Relaxed surfaces of GdCrBi4Ge6Te15 (P3)

Miller indices refer to the conventional cell with roughly a = 7.4 Å, c = 17.2 Å. A slab's termination, or an adsorbate's site, needn't be the most stable one. Unless it was free, the lattice is the bulk crystal's, which may come from another functional.

A (0001) slab (4 Bi, 1 Cr, 1 Gd, 6 Ge and 15 Te atoms, net moment 10 μB), relaxed in r2SCAN+rVV10 with the first 9 atoms held:
27
Lattice="7.3994 0 0 -3.6997 6.4081 0 0 0 29.5623" pbc="T T F"
Ge 4.947 0.088 13.234
Ge 1.302 2.08 13.234
Ge 4.85 4.24 13.234
Te 0 0 15.007
Te 3.7 2.136 14.966
Te 0 4.272 15.007
Ge -1.173 2.183 16.626
Ge 2.396 4.3 16.626
Ge -1.222 6.333 16.626
Te 4.937 0.001 7.688
Te 1.233 2.132 7.688
Te 4.93 4.275 7.688
Bi 0 4.272 9.411
Bi 0 0 9.457
Bi 3.7 2.136 9.479
Te -1.233 2.143 11.584
Te 2.46 4.269 11.584
Te -1.227 6.404 11.584
Te 1.095 2.249 18.371
Te -2.299 4.335 18.371
Te 1.204 6.232 18.371
Cr 0 4.272 20.119
Gd 0 0 20.304
Bi 3.7 2.136 20.464
Te -1.102 2.41 21.851
Te 2.163 4.249 21.851
Te -1.061 6.157 21.851
